Relaxed structures from a DFT study of these cases:
- N on O's site with added H near the interface of amorphous Al2O3 on amorphous InGaZn4O7
- N on O's site near the interface of amorphous Al2O3 on amorphous InGaZn4O7

They can include metastable forms and reference structures, such as a clean host or a free molecule. Learned potentials proposed many of the starting structures, and made any amorphous part.

A periodic cell (Al52Ga11HIn11NO154Zn44, charge +4), relaxed in r2SCAN:
274
Lattice="11 0 0 0 11 0 0 0 25.5228" pbc="T T T"
O 2.197 0.289 0.036
Al 3.631 1.324 0.013
Zn 0.551 1.295 0.103
O 5.604 3.95 0.149
Zn 3.617 4.334 0.054
Zn 2.446 6.798 0.112
Al 10.657 4.589 0.321
O 8.546 7.641 0.288
Zn 10.564 7.887 0.415
Zn 5.09 8.624 0.362
Ga 6.671 0.484 0.489
In 7.367 5.717 0.487
O 7.011 9.706 0.597
O 3.21 8.756 0.737
Zn 8.643 2.341 1.341
O 3.024 5.579 1.424
O 6.021 7.154 1.43
O 3.997 1.896 1.668
O 10.441 1.583 1.794
O 7.774 4.056 2.007
O 6.915 1.393 2.1
O 10.793 4.52 2.148
O 0.811 7.604 2.144
In 7.728 8.455 2.133
In 5.724 3.178 2.255
Zn 4.47 6.491 2.39
Zn 1.375 5.742 2.511
Zn 2.363 8.843 2.516
Zn 10.704 10.904 2.695
Ga 3.091 0.936 2.971
O 9.54 9.399 2.954
O 1.698 10.662 2.968
Zn 0.386 2.754 3.108
O 4.878 4.82 3.335
O 8.51 6.828 3.264
In 9.032 4.731 3.557
Zn 10.54 7.766 3.581
O 3.8 7.914 3.583
O 6.982 9.614 3.708
Zn 6.391 0.588 3.796
O 2.193 2.386 3.798
O 4.438 10.975 3.771
O 2.012 5.453 4.407
Zn 5.205 9.033 4.388
O 5.495 2.427 4.463
Ga 8.713 10.051 4.617
O 10.258 3.316 4.691
In 3.455 3.816 4.659
O 10.361 0.151 4.775
Zn 5.715 5.715 4.847
O 1.002 8.469 4.913
Zn 1.203 10.432 4.949
Zn 2.647 7.293 5.042
O 7.587 4.958 5.138
O 10.101 6.289 5.135
Ga 8.146 6.942 5.139
O 7.756 0.489 5.404
O 6.352 7.375 5.49
Zn 4.444 0.73 5.606
In 0.458 4.79 5.706
O 8.926 8.582 5.787
Zn 9.515 1.611 5.851
O 2.559 0.219 6.122
O 4.723 4.566 6.144
In 6.586 3.278 6.156
O 5.09 9.85 6.185
O 1.889 3.541 6.631
In 10.847 7.931 6.555
O 3.406 7.758 6.759
Zn 1.623 1.616 6.94
Zn 6.691 10.82 6.91
O 5.524 1.548 7.142
O 8.349 2.566 7.219
Zn 5.548 8.142 7.182
Zn 3.254 9.673 7.222
O 0.837 6.156 7.378
O 10.814 1.394 7.502
O 0.902 9.301 7.813
O 8.717 6.31 7.911
Zn 4.716 5.015 8.009
N 9.182 7.462 8.056
Zn 2.669 6.805 8.205
O 6.439 4.141 8.315
O 6.654 9.584 8.4
Zn 9.842 2.728 8.513
Ga 1.952 3.826 8.482
Zn 4.243 1.268 8.593
O 5.427 6.778 8.58
H 1.221 8.767 8.586
Zn 6.982 2.329 8.747
Zn 0.14 10.905 8.669
O 2.53 2.133 8.912
O 3.842 10.389 8.944
Zn 10.806 5.863 8.961
O 3.101 5.086 9.146
Zn 7.076 5.713 9.131
O 0.228 3.99 9.275
In 8.169 8.814 9.572
O 2.161 7.861 9.716
O 9.547 10.36 9.665
O 5.74 1.417 9.97
O 8.612 2.259 10.082
Zn 5.598 10.302 10.062
O 1.157 0.015 10.322
O 10.415 7.078 10.327
Zn 5.362 7.314 10.423
O 7.444 7.048 10.478
In 2.821 9.662 10.699
Ga 8.589 0.519 10.803
In 2.147 1.725 11.034
Ga 1.083 7.313 11.107
O 7.296 10.248 11.153
Zn 3.435 5.083 11.307
O 4.722 8.891 11.266
Ga 5.357 2.461 11.433
Ga 8.284 3.526 11.446
O 6.523 3.94 11.355
Zn 0.33 4.394 11.412
O 3.675 3.187 11.496
Zn 10.782 10.085 11.488
O 9.473 4.88 11.661
O 3.533 0.348 11.792
Zn 8.921 6.917 11.796
O 1.65 5.754 11.967
O 4.878 6.173 11.967
O 1.19 8.863 12.049
O 0.65 2.67 12.124
O 9.693 0.481 12.238
O 9.387 8.69 12.544
Zn 6.373 5.339 12.841
O 8.374 2.562 13.015
Zn 4.709 7.886 13.038
Zn 7.752 9.644 13.022
O 5.634 1.577 13.117
Ga 10.172 2.004 13.227
Al 4.117 0.504 13.426
O 7.995 6.235 13.569
Zn 10.957 8.588 13.696
Zn 9.632 5.275 13.811
O 2.953 7.519 13.843
Zn 4.275 3.269 14.13
Al 1.953 6.063 14.052
O 0.145 6.653 14.13
O 6.375 8.354 14.055
Ga 6.998 2.361 14.23
Zn 1.58 2.657 14.185
O 2.673 4.414 14.177
O 3.198 1.65 14.275
O 6.141 4.063 14.335
O 4.212 9.942 14.319
O 0.257 1.192 14.388
O 10.455 3.684 14.358
O 7.185 10.694 14.568
O 1.2 9.588 14.829
Al 2.822 8.888 14.949
Al 7.567 7.325 14.968
Al 5.784 9.774 15.254
Al 0.342 10.963 15.569
O 7.768 1.878 15.813
O 9.11 7.786 15.774
O 1.692 5.974 15.911
O 9.673 10.391 15.924
Al 8.098 0.167 16.001
O 4.271 5.69 15.973
Al 0.064 6.735 16.001
Al 10.716 3.752 16.105
Al 2.88 4.458 16.141
Al 5.843 4.784 16.083
O 1.452 3.229 16.23
O 4.569 3.24 16.163
O 6.753 6.385 16.173
O 5.318 0.147 16.537
O 10.034 5.387 16.511
O 3.165 8.377 16.583
O 6.457 8.909 16.66
O 7.35 4.154 16.985
Al 9.708 8.95 16.975
O 0.853 0.516 17.07
Al 4.813 1.772 17.122
O 0.307 8.177 17.058
O 9.811 2.854 17.245
Al 3.523 6.492 17.425
Al 1.584 1.972 17.529
Al 7.921 2.525 17.567
Al 8.542 5.32 17.551
O 7.719 0.025 17.742
Al 6.419 7.449 17.773
Al 1.895 8.63 17.837
O 3.254 1.512 17.923
O 3.01 4.738 17.903
Al 6.075 10.244 17.979
O 6.136 2.325 18.217
O 5.044 6.497 18.402
O 7.79 6.594 18.521
O 2.418 7.182 18.625
O 9.449 9.423 18.663
O 2.201 10.025 18.83
O 1.067 2.929 18.911
O 5.917 8.793 19.024
O 8.76 1.9 19.124
Al 10.181 3.053 19.118
O 9.168 4.564 19.095
Al 3.309 0.331 19.248
O 5.072 0.118 19.316
Al 8.927 0.136 19.26
Al 2.478 4.172 19.458
Al 5.716 3.094 19.733
O 3.906 3.101 20.079
O 6.448 4.686 20.06
O 1.117 5.269 20.068
Al 8.172 5.613 20.145
Al 5.182 5.923 20.073
O 0.705 8.392 20.127
Al 9.977 8.502 20.062
O 10.66 0.231 20.264
Al 1.994 6.942 20.325
Al 1.171 10.124 20.414
O 9.294 6.998 20.458
Al 4.997 8.651 20.541
O 3.556 5.58 20.627
O 7.734 10.776 20.564
O 2.429 0.42 20.792
Al 6.087 0.336 20.858
O 10.524 3.004 20.961
O 3.27 8.344 20.958
O 5.857 2.053 21.153
O 5.831 7.173 21.166
Al 0.567 4.336 21.426
Al 10.736 1.397 21.68
O 9.512 9.168 21.664
O 5.277 9.972 21.656
Al 4.188 2.61 21.827
O 8.382 5.52 22.012
O 2.18 3.741 22.069
O 1.802 6.619 22.131
Al 9.011 7.274 22.188
Al 8.377 10.446 22.242
O 0.948 10.04 22.361
O 9.231 1.079 22.534
Al 3.273 5.341 22.492
Al 2.339 0.296 22.583
Al 2.93 8.086 22.718
O 3.937 1.138 22.797
O 4.675 4.064 22.781
O 6.822 0.302 23.001
O 1.049 1.587 22.983
O 10.8 4.788 22.98
Al 5.937 7.242 23.039
O 7.627 7.894 23.036
O 4.172 6.855 23.154
Al 8.969 4.539 23.306
O 10.397 7.475 23.305
O 7.551 3.352 23.361
Al 10.598 9.297 23.372
Al 5.065 10.552 23.382
Al 7.891 1.636 23.526
O 3.25 9.836 23.498
Al 0.777 6.349 23.636
Al 1.64 3.26 23.787
Al 6.027 4.178 23.895
O 8.944 9.904 23.928
O 2.306 5.11 24.112
O 6.465 5.854 24.099
O 5.762 8.857 24.101
O 1.883 7.878 24.19
Al 7.706 8.827 24.584
O 3.027 2.728 24.764
Al 2.113 9.547 25.008
O 5.065 0.389 25.096
O 0.403 3.165 25.134
O 9.046 4.725 25.098
O 0.284 9.554 25.104
O 8.027 1.469 25.257
O 0.368 6.136 25.439

A periodic cell (Al52Ga11HIn11NO154Zn44, charge +4, net moment 2 μB), relaxed in r2SCAN:
274
Lattice="11 0 0 0 11 0 0 0 25.5228" pbc="T T T"
O 2.206 0.299 0.029
Al 3.644 1.332 0.021
Zn 0.574 1.321 0.124
O 5.609 3.963 0.146
Zn 3.62 4.353 0.056
Zn 2.414 6.822 0.148
Al 10.664 4.598 0.327
O 8.551 7.646 0.294
Zn 10.564 7.895 0.418
Zn 5.093 8.639 0.357
Ga 6.682 0.491 0.496
In 7.373 5.726 0.485
O 7.019 9.712 0.594
O 3.213 8.769 0.75
Zn 8.646 2.355 1.341
O 3.006 5.584 1.433
O 6.022 7.167 1.423
O 4.002 1.897 1.678
O 10.448 1.609 1.793
O 7.779 4.08 2.004
O 6.927 1.401 2.101
O 0.804 7.613 2.129
In 7.722 8.465 2.143
O 10.78 4.54 2.154
In 5.738 3.193 2.257
Zn 4.457 6.523 2.373
Zn 1.358 5.753 2.532
Zn 2.352 8.854 2.536
Zn 10.712 10.925 2.686
O 9.538 9.425 2.932
Ga 3.087 0.953 2.988
O 1.699 10.678 2.976
Zn 0.363 2.778 3.132
O 4.876 4.853 3.301
O 8.51 6.864 3.307
In 9.005 4.761 3.577
Zn 10.525 7.785 3.572
O 3.797 7.924 3.594
O 6.973 9.644 3.706
O 4.433 0.005 3.808
Zn 6.373 0.638 3.822
O 2.182 2.406 3.8
O 5.539 2.485 4.422
O 1.979 5.464 4.427
Zn 5.216 9.031 4.404
In 3.451 3.846 4.607
Ga 8.715 10.084 4.593
O 10.236 3.348 4.704
O 10.352 0.193 4.75
Zn 5.735 5.739 4.8
O 1.003 8.453 4.87
Zn 1.17 10.419 4.965
Zn 2.655 7.3 5.061
O 7.575 4.981 5.165
O 10.07 6.329 5.19
Ga 8.153 6.984 5.211
O 7.748 0.496 5.415
O 6.342 7.395 5.497
Zn 4.376 0.641 5.66
In 0.416 4.828 5.739
O 8.943 8.652 5.791
Zn 9.488 1.616 5.87
O 2.504 0.223 6.149
O 4.693 4.61 6.087
In 6.538 3.307 6.17
O 5.02 9.789 6.219
In 10.815 8.015 6.557
O 1.817 3.569 6.667
O 3.397 7.648 6.821
Zn 1.565 1.641 6.929
Zn 6.652 10.768 6.86
O 5.501 1.504 7.102
O 8.329 2.602 7.234
Zn 5.486 8.093 7.196
Zn 3.029 9.595 7.281
O 10.783 1.319 7.526
O 0.62 6.197 7.461
O 1.01 9.187 7.753
Zn 4.601 5.132 7.909
N 8.631 7.05 7.974
Zn 2.294 6.955 8.209
O 6.224 4.055 8.344
O 8.652 5.872 8.402
O 6.656 9.554 8.38
Zn 9.859 2.675 8.521
Ga 1.942 3.837 8.508
Zn 4.24 1.235 8.563
Zn 0.223 10.717 8.576
Zn 6.966 2.297 8.699
O 5.486 6.75 8.667
O 2.558 2.146 8.911
O 3.84 10.355 8.938
O 3.039 5.146 9.127
Zn 10.623 5.774 9.073
O 0.232 3.936 9.336
In 8.176 8.77 9.482
Zn 6.717 5.447 9.563
O 9.584 10.264 9.62
O 5.762 1.377 9.963
O 2.573 7.684 9.978
Zn 5.622 10.278 10.042
O 8.61 2.22 10.069
Zn 4.561 7.375 10.184
O 1.141 0.035 10.298
O 10.552 7.109 10.4
O 7.533 7.049 10.646
Ga 8.623 0.465 10.736
In 2.804 9.739 10.704
In 2.147 1.749 10.996
O 7.35 10.176 11.112
Ga 1.209 7.293 11.173
H 6.793 7.37 11.191
O 6.593 4.002 11.258
Zn 3.458 5.068 11.28
O 4.753 8.937 11.277
Ga 5.39 2.465 11.388
Ga 8.35 3.495 11.428
Zn 0.377 4.385 11.441
O 3.72 3.194 11.493
Zn 10.792 10.056 11.454
O 9.513 4.872 11.645
O 3.525 0.395 11.802
O 4.957 6.196 11.847
Zn 9.161 6.933 11.887
O 1.707 5.715 12.039
O 1.242 8.889 12.045
O 9.705 0.483 12.19
O 0.695 2.663 12.158
O 9.456 8.73 12.596
Zn 6.391 5.352 12.851
O 8.397 2.571 13.01
Zn 4.758 7.897 12.994
Zn 7.81 9.678 13.017
O 5.664 1.601 13.084
Ga 10.197 1.978 13.217
Al 4.144 0.51 13.421
O 8.036 6.24 13.564
Zn 0.035 8.616 13.715
O 3.005 7.502 13.826
Zn 9.633 5.239 13.864
Al 1.986 6.043 14.04
O 6.424 8.359 14.029
Zn 4.305 3.26 14.133
O 0.167 6.657 14.109
Ga 7.023 2.356 14.226
Zn 1.618 2.62 14.19
O 2.707 4.391 14.192
O 3.249 1.633 14.325
O 6.171 4.07 14.311
O 4.258 9.937 14.301
O 0.282 1.158 14.371
O 10.475 3.655 14.363
O 7.216 10.714 14.555
O 1.268 9.592 14.848
Al 2.881 8.87 14.942
Al 7.6 7.333 14.969
Al 5.825 9.779 15.243
Al 0.377 10.954 15.578
O 7.8 1.882 15.806
O 9.148 7.77 15.779
O 1.706 5.967 15.891
O 9.703 10.377 15.914
Al 8.133 0.17 15.998
O 4.292 5.685 15.967
Al 0.081 6.738 15.984
Al 10.748 3.739 16.107
Al 2.898 4.46 16.136
Al 5.867 4.783 16.083
O 1.479 3.218 16.228
O 4.626 3.24 16.16
O 6.764 6.389 16.153
O 5.354 0.142 16.53
O 10.059 5.378 16.49
O 3.209 8.36 16.58
O 6.515 8.912 16.642
O 7.381 4.157 16.974
O 0.34 8.176 17.048
Al 9.736 8.944 16.979
O 0.862 0.525 17.078
Al 4.846 1.769 17.118
O 9.834 2.854 17.248
Al 3.557 6.488 17.427
Al 1.614 1.971 17.536
Al 8.579 5.313 17.549
Al 7.946 2.525 17.568
O 7.753 0.035 17.737
Al 6.448 7.447 17.761
Al 1.929 8.626 17.829
O 3.285 1.507 17.915
O 3.031 4.737 17.896
Al 6.11 10.248 17.976
O 6.166 2.326 18.215
O 5.078 6.486 18.393
O 7.823 6.595 18.502
O 2.447 7.179 18.621
O 9.473 9.425 18.66
O 2.231 10.024 18.818
O 1.094 2.933 18.91
O 5.932 8.79 19.004
O 8.782 1.906 19.128
Al 10.208 3.053 19.122
O 9.199 4.568 19.094
Al 3.34 0.327 19.245
O 5.104 0.119 19.313
Al 8.957 0.142 19.263
Al 2.504 4.179 19.46
Al 5.742 3.096 19.73
O 3.931 3.104 20.071
O 6.476 4.689 20.052
O 1.138 5.274 20.064
Al 8.196 5.616 20.142
Al 5.207 5.923 20.072
O 0.728 8.395 20.118
Al 10 8.507 20.064
O 10.683 0.236 20.257
Al 2.017 6.946 20.322
Al 1.196 10.127 20.408
O 9.307 7.007 20.453
Al 5.018 8.655 20.533
O 3.578 5.582 20.619
O 7.756 10.775 20.559
O 2.454 0.419 20.784
Al 6.113 0.341 20.867
O 10.548 3.005 20.959
O 3.29 8.347 20.952
O 5.88 2.059 21.149
O 5.856 7.179 21.156
Al 0.588 4.34 21.424
Al 10.757 1.399 21.682
O 9.533 9.175 21.661
O 5.295 9.973 21.651
Al 4.207 2.617 21.822
O 8.402 5.524 22.007
O 2.204 3.745 22.061
O 1.823 6.624 22.126
Al 9.027 7.279 22.186
Al 8.396 10.448 22.242
O 0.964 10.049 22.354
O 9.249 1.082 22.53
Al 3.292 5.346 22.49
Al 2.358 0.303 22.58
Al 2.952 8.09 22.717
O 3.957 1.142 22.787
O 4.695 4.07 22.773
O 6.837 0.308 22.987
O 1.072 1.596 22.976
O 10.817 4.792 22.974
Al 5.956 7.248 23.034
O 7.644 7.902 23.033
O 4.194 6.858 23.14
Al 8.984 4.544 23.305
O 10.417 7.479 23.296
O 7.566 3.357 23.356
Al 10.617 9.301 23.37
Al 5.078 10.558 23.38
Al 7.907 1.64 23.524
O 3.266 9.842 23.495
Al 0.797 6.353 23.633
Al 1.66 3.269 23.786
Al 6.041 4.183 23.895
O 8.959 9.907 23.926
O 2.32 5.114 24.105
O 6.485 5.859 24.091
O 5.775 8.862 24.096
O 1.907 7.88 24.189
Al 7.718 8.833 24.587
O 3.048 2.736 24.763
Al 2.125 9.554 25.009
O 5.077 0.397 25.094
O 0.422 3.182 25.134
O 9.057 4.731 25.095
O 0.298 9.552 25.097
O 8.035 1.476 25.255
O 0.374 6.143 25.431

A periodic cell (Al52Ga11HIn11NO154Zn44, charge +2), relaxed in r2SCAN:
274
Lattice="11 0 0 0 11 0 0 0 25.5228" pbc="T T T"
Al 3.642 1.35 0.027
Zn 0.574 1.358 0.139
Zn 3.591 4.399 0.065
O 5.593 3.977 0.152
Zn 2.301 6.907 0.283
O 8.537 7.637 0.31
Al 10.658 4.61 0.355
Zn 5.076 8.641 0.371
Ga 6.682 0.489 0.523
In 7.365 5.722 0.515
Zn 10.536 7.917 0.492
O 7.012 9.707 0.602
O 3.195 8.812 0.772
Zn 8.627 2.39 1.367
O 2.978 5.603 1.449
O 5.99 7.169 1.411
O 3.99 1.896 1.683
O 10.436 1.634 1.769
O 7.788 4.118 2.035
O 6.91 1.431 2.102
O 10.777 4.546 2.169
O 0.804 7.613 2.155
In 7.695 8.438 2.18
In 5.732 3.225 2.264
Zn 4.431 6.543 2.401
Zn 1.34 5.74 2.606
Zn 2.338 8.882 2.582
Zn 10.71 10.928 2.626
O 9.538 9.435 2.836
Ga 3.064 0.979 3.01
O 1.681 10.698 2.965
Zn 0.329 2.767 3.162
O 4.88 4.885 3.294
O 8.415 6.902 3.419
Zn 10.472 7.803 3.628
O 3.787 7.958 3.603
O 6.95 9.73 3.638
In 9.002 4.843 3.652
O 4.391 0.036 3.848
Zn 6.31 0.698 3.843
O 2.171 2.435 3.799
O 5.526 2.553 4.385
O 2.044 5.446 4.439
Zn 5.266 9.02 4.4
Ga 8.694 10.155 4.502
In 3.501 3.822 4.639
O 10.329 0.262 4.655
O 10.219 3.322 4.722
Zn 5.787 5.729 4.786
O 0.974 8.448 4.911
O 10.189 6.242 5.019
Zn 1.073 10.401 4.971
Zn 2.621 7.307 5.056
O 7.574 4.962 5.24
O 7.733 0.57 5.349
Ga 8.159 7.014 5.487
O 6.3 7.422 5.456
O 9.031 8.749 5.625
Zn 4.283 0.528 5.729
In 0.47 4.77 5.731
Zn 9.472 1.646 5.848
O 4.71 4.641 6.11
O 2.417 0.137 6.183
In 6.531 3.292 6.194
O 5.122 9.792 6.207
In 10.784 7.881 6.607
O 1.865 3.497 6.658
O 3.323 7.699 6.818
Zn 6.67 10.879 6.846
O 5.4 1.537 7.048
Zn 1.557 1.593 6.998
Zn 5.322 8.075 7.095
O 8.283 2.528 7.263
O 0.753 6.066 7.448
N 8.822 7.066 7.436
Zn 2.829 9.563 7.398
O 10.745 1.291 7.524
O 0.903 9.135 7.819
Zn 4.622 5.054 7.973
O 8.822 5.774 8.143
Zn 2.352 6.862 8.234
O 6.263 4.067 8.347
Zn 9.827 2.663 8.526
Ga 1.93 3.815 8.501
O 6.808 9.88 8.471
Zn 4.225 1.181 8.571
O 5.495 6.799 8.56
Zn 0.147 10.701 8.599
Zn 6.955 2.308 8.775
In 8.375 8.645 8.795
O 2.535 2.111 8.914
O 3.849 10.297 8.922
Zn 7.083 5.687 8.969
Zn 10.543 5.731 8.977
O 3.072 5.075 9.162
O 0.239 3.886 9.341
O 9.535 10.15 9.666
O 5.678 1.394 9.943
O 2.654 7.623 9.982
O 8.601 2.175 10.072
Zn 5.739 10.267 10.102
Zn 4.663 7.278 10.199
O 1.176 10.964 10.265
O 10.639 6.991 10.399
O 7.673 7.224 10.368
In 2.862 9.688 10.703
Ga 8.605 0.393 10.756
H 6.929 7.671 10.804
In 2.117 1.693 10.995
Ga 1.274 7.228 11.155
Zn 3.474 4.991 11.316
O 4.819 8.884 11.255
Ga 5.363 2.393 11.436
Ga 8.312 3.437 11.432
O 6.55 3.859 11.387
Zn 0.346 4.382 11.377
Zn 10.787 9.95 11.38
O 7.195 10.495 11.404
O 3.683 3.119 11.554
O 9.468 4.833 11.632
Zn 9.129 6.999 11.736
O 3.495 0.346 11.852
O 4.929 6.16 11.871
O 1.265 8.832 12.022
O 9.848 0.488 12.089
O 1.723 5.666 12.07
O 0.725 2.684 12.176
O 9.456 8.723 12.611
Zn 6.416 5.315 12.785
O 8.42 2.498 13.027
Zn 4.788 7.862 12.984
Zn 7.797 9.67 13.036
O 5.605 1.602 13.185
Ga 10.221 1.948 13.173
Al 4.101 0.497 13.473
O 8.035 6.255 13.505
Zn 9.661 5.262 13.732
Zn 0.056 8.604 13.681
O 3.022 7.492 13.835
Al 2 6.031 14.031
Zn 4.314 3.216 14.132
O 0.187 6.657 14.123
O 6.413 8.348 14.065
Ga 7.037 2.359 14.233
Zn 1.605 2.656 14.169
O 2.743 4.391 14.219
O 10.482 3.701 14.35
O 6.197 4.076 14.335
O 4.253 9.927 14.337
O 0.246 1.202 14.425
O 3.195 1.608 14.386
O 7.231 10.686 14.616
O 1.271 9.594 14.84
Al 7.619 7.305 14.933
Al 2.883 8.858 14.944
Al 5.826 9.764 15.258
Al 0.387 10.959 15.58
O 7.788 1.881 15.836
O 9.136 7.78 15.783
O 1.734 5.977 15.902
Al 8.143 0.175 16.026
O 4.316 5.694 15.991
Al 0.099 6.731 15.981
O 9.718 10.391 15.953
Al 10.738 3.758 16.089
Al 2.921 4.456 16.137
Al 5.884 4.787 16.068
O 1.473 3.239 16.237
O 4.619 3.244 16.17
O 6.809 6.384 16.165
O 10.074 5.395 16.53
O 5.338 0.147 16.555
O 3.199 8.36 16.591
O 6.45 8.904 16.682
O 7.377 4.163 16.999
Al 9.739 8.94 16.98
O 0.893 0.517 17.084
Al 4.842 1.773 17.124
O 0.342 8.173 17.054
O 9.84 2.866 17.246
Al 3.548 6.495 17.428
Al 1.614 1.984 17.525
Al 8.572 5.335 17.547
Al 7.947 2.541 17.573
O 7.742 0.008 17.759
Al 6.443 7.449 17.773
Al 1.925 8.63 17.834
O 3.282 1.522 17.934
O 3.035 4.741 17.906
Al 6.09 10.24 17.988
O 6.163 2.325 18.23
O 5.067 6.506 18.412
O 7.813 6.599 18.529
O 2.441 7.185 18.635
O 9.481 9.418 18.671
O 2.226 10.02 18.838
O 1.094 2.933 18.916
O 5.947 8.796 19.046
O 8.79 1.899 19.119
Al 10.208 3.059 19.113
O 9.188 4.568 19.099
O 5.089 0.118 19.332
Al 8.946 0.133 19.265
Al 3.327 0.334 19.255
Al 2.496 4.181 19.462
Al 5.732 3.1 19.738
O 3.925 3.111 20.082
O 6.466 4.691 20.064
O 1.136 5.278 20.075
Al 5.202 5.932 20.082
O 0.726 8.397 20.147
Al 9.999 8.505 20.078
Al 8.193 5.617 20.15
O 10.678 0.234 20.272
Al 2.02 6.951 20.337
Al 1.191 10.128 20.427
O 9.315 7.002 20.468
O 3.574 5.59 20.631
Al 5.021 8.657 20.557
O 7.754 10.788 20.575
O 2.447 0.42 20.801
Al 6.105 0.344 20.874
O 10.543 3.006 20.956
O 3.293 8.35 20.973
O 5.871 2.063 21.158
O 5.857 7.178 21.176
Al 0.582 4.34 21.43
Al 10.75 1.405 21.69
O 9.52 9.176 21.67
O 5.297 9.979 21.67
Al 4.197 2.625 21.832
O 8.393 5.526 22.018
O 2.203 3.746 22.06
O 1.824 6.634 22.139
Al 9.026 7.28 22.2
Al 8.393 10.454 22.258
O 0.952 10.06 22.379
O 9.246 1.089 22.547
Al 3.286 5.35 22.502
Al 2.349 0.312 22.6
Al 2.957 8.085 22.741
O 3.95 1.15 22.798
O 4.692 4.077 22.78
O 6.837 0.313 23.003
O 1.065 1.613 22.977
O 10.807 4.796 22.974
Al 5.957 7.245 23.053
O 7.644 7.903 23.052
O 4.198 6.851 23.15
Al 8.978 4.552 23.322
O 10.423 7.48 23.295
O 7.559 3.359 23.367
Al 10.612 9.297 23.396
Al 5.078 10.56 23.398
Al 7.904 1.644 23.547
O 3.264 9.843 23.501
Al 0.806 6.357 23.657
Al 1.661 3.288 23.795
Al 6.033 4.188 23.911
O 8.955 9.906 23.941
O 2.297 5.114 24.101
O 6.493 5.858 24.102
O 5.764 8.861 24.105
O 1.916 7.878 24.213
Al 7.714 8.831 24.613
O 3.055 2.76 24.769
Al 2.117 9.569 25.015
O 5.075 0.406 25.103
O 0.424 3.209 25.135
O 9.053 4.728 25.108
O 0.293 9.541 25.118
O 8.033 1.48 25.274
O 0.347 6.163 25.442
O 2.192 0.326 25.506
